Relaxed surfaces of MnSbPt (F-43m)

Miller indices refer to the conventional cell with roughly a = 6.2 Å. A slab's termination, or an adsorbate's site, needn't be the most stable one. Unless it was free, the lattice is the bulk crystal's, which may come from another functional.

A (111) slab (4 Mn, 4 Pt and 4 Sb atoms, net moment 17.4 μB), relaxed in r2SCAN with the first 6 atoms held:
12
Lattice="4.393 0 0 -2.1965 3.8045 0 0 0 26.8341" pbc="T T F"
Sb 2.197 1.268 10.727
Pt 0 0 11.624
Mn 0 2.536 12.52
Sb 0 0 14.314
Pt 0 2.536 15.211
Mn 2.197 1.268 16.107
Sb 0 2.536 7.221
Pt 2.197 1.268 8.087
Mn 0 0 8.91
Sb 0 2.536 17.973
Pt 2.197 1.268 18.74
Mn 0 0 19.473

A (110) slab (5 Mn, 5 Pt and 5 Sb atoms, net moment 21.3 μB), relaxed in r2SCAN:
15
Lattice="4.393 0 0 0 6.2127 0 0 0 23.0661" pbc="T T F"
Sb 0 3.143 6.981
Mn 0 0.102 7.263
Pt 2.197 1.608 7.324
Pt 0 4.616 9.324
Sb 2.197 6.151 9.339
Mn 2.197 3.106 9.375
Pt 2.197 1.479 11.533
Sb 0 3.063 11.533
Mn 0 6.154 11.533
Mn 2.197 3.106 13.691
Pt 0 4.616 13.742
Sb 2.197 6.151 13.727
Pt 2.197 1.608 15.742
Mn 0 0.102 15.804
Sb 0 3.143 16.085

A (331) slab (8 Mn, 8 Pt and 8 Sb atoms, net moment 34.1 μB), relaxed in r2SCAN with the first 10 atoms held:
24
Lattice="4.393 0 0 2.1965 9.5744 0 0 0 24.9697" pbc="T T F"
Pt 2.197 8.567 10.347
Mn 4.393 7.055 10.703
Sb 4.393 4.031 11.416
Pt 2.197 2.52 11.772
Mn 4.393 1.008 12.129
Sb 2.197 7.559 12.841
Pt 4.393 6.047 13.197
Mn 2.197 4.535 13.554
Sb 2.197 1.512 14.266
Pt 0 0 14.623
Sb 4.393 2.994 7.16
Pt 2.197 1.625 7.712
Mn 4.393 0.082 7.943
Sb 2.197 6.631 8.442
Pt 4.393 5.081 8.937
Mn 2.197 3.672 9.303
Sb 2.197 0.479 10.044
Mn 4.393 8.129 14.884
Sb 4.393 5.055 15.789
Pt 2.197 3.577 15.977
Mn 4.393 2.029 16.34
Pt 4.393 7.29 17.252
Sb 2.197 8.881 17.308
Mn 2.197 5.937 17.414

A (100) slab (8 Mn, 8 Pt and 8 Sb atoms, net moment 33.7 μB), relaxed in r2SCAN:
24
Lattice="6.2127 0 0 0 6.2127 0 0 0 26.7054" pbc="T T F"
Pt 1.553 4.66 7.595
Sb 3.222 0.116 8.632
Sb 6.097 2.99 8.632
Mn 6.166 0.047 8.792
Mn 3.154 3.059 8.792
Pt 1.553 1.553 10.267
Pt 4.66 4.66 10.267
Mn 0.003 3.11 11.76
Sb 3.103 3.11 11.828
Sb 0.003 6.21 11.828
Mn 3.103 6.209 11.76
Pt 4.66 1.553 13.343
Pt 1.553 4.66 13.362
Sb 3.11 0.003 14.878
Mn 6.209 0.003 14.945
Mn 3.11 3.103 14.945
Sb 6.21 3.103 14.878
Pt 1.553 1.553 16.439
Pt 4.66 4.66 16.439
Mn 0.047 3.154 17.913
Mn 3.059 6.166 17.913
Sb 2.99 3.222 18.073
Sb 0.116 6.097 18.073
Pt 4.66 1.553 19.111
